K5BaSrSb3 (I-4m2)

This crystal was derived from K5Sr2Sb3 (I4/mmm; itself a randomly generated crystal) by replacing 50% of the Sr by Ba in an ordered pattern.

How was it computed?
We optimised the atoms and lattice with plane-wave PBEsol in our DFT code, keeping the symmetry. We then ran the hybrid HSE06@PBE (GPAW) on the result.

Computing times, on virtual CPUs of a shared Intel Xeon (Granite Rapids) server
Method | k-points | One run
PBEsol (our DFT code) | 5×5×5 | 54 s on 1 CPU
r2SCAN (our DFT code) | 5×5×5 | 89 s on 1 CPU
HSE06@PBE (GPAW) | 3×3×3 | not given
One run is the wall time to compute the 10-atom cell from scratch, at fixed geometry with those k-points, plus any analysis of its bands, orbitals and charges, which differs between methods.

Where are the atoms?
The crystal is tetragonal (I-4m2). Its primitive cell in JSON:
{"lattice_angstrom": [[0.0, -5.7401, 0.0], [-5.7401, 0.0, 0.0], [2.8701, -2.8701, -12.6945]], "species": ["K", "K", "K", "K", "K", "Ba", "Sr", "Sb", "Sb", "Sb"], "fractional": [[0.908, 0.592, 0.1841], [0.0913, 0.4087, 0.8174], [0.592, 0.908, 0.8159], [0.5, 0.5, 0.0], [0.4087, 0.0913, 0.1826], [0.25, 0.25, 0.5], [0.75, 0.75, 0.5], [0.3219, 0.6781, 0.3562], [0.6781, 0.3219, 0.6438], [0.0, 0.0, 0.0]]}

What does the calculation predict?
Property | Method and value
Band gap (eV) | PBEsol gives 0.52, HSE06@PBE gives 1.13
Formation energy (eV/atom) | PBEsol gives −0.599
Volume per atom (Å³) | PBEsol gives 41.83
Bulk modulus (GPa) | PBEsol gives 16

In PBEsol the gap is direct; the valence edge is mainly Sb p; the conduction edge is mainly Sb s and K s. The machine-learned potential PET-MAD-S 1.6 disagrees on the formation energy, giving −0.800 eV/atom. r2SCAN in our DFT code disagrees on the formation energy, giving −0.781 eV/atom.

What is known of its stability?
At 0 K, PBEsol finds no imaginary vibration at the zone centre, though the machine-learned potential PET-MAD-S 1.6 finds a vibration that is very soft or unstable. Its PBEsol energy of mixing from K5Sr2Sb3 and K5Ba2Sb3 in the I4/mmm structure is +4 meV/atom.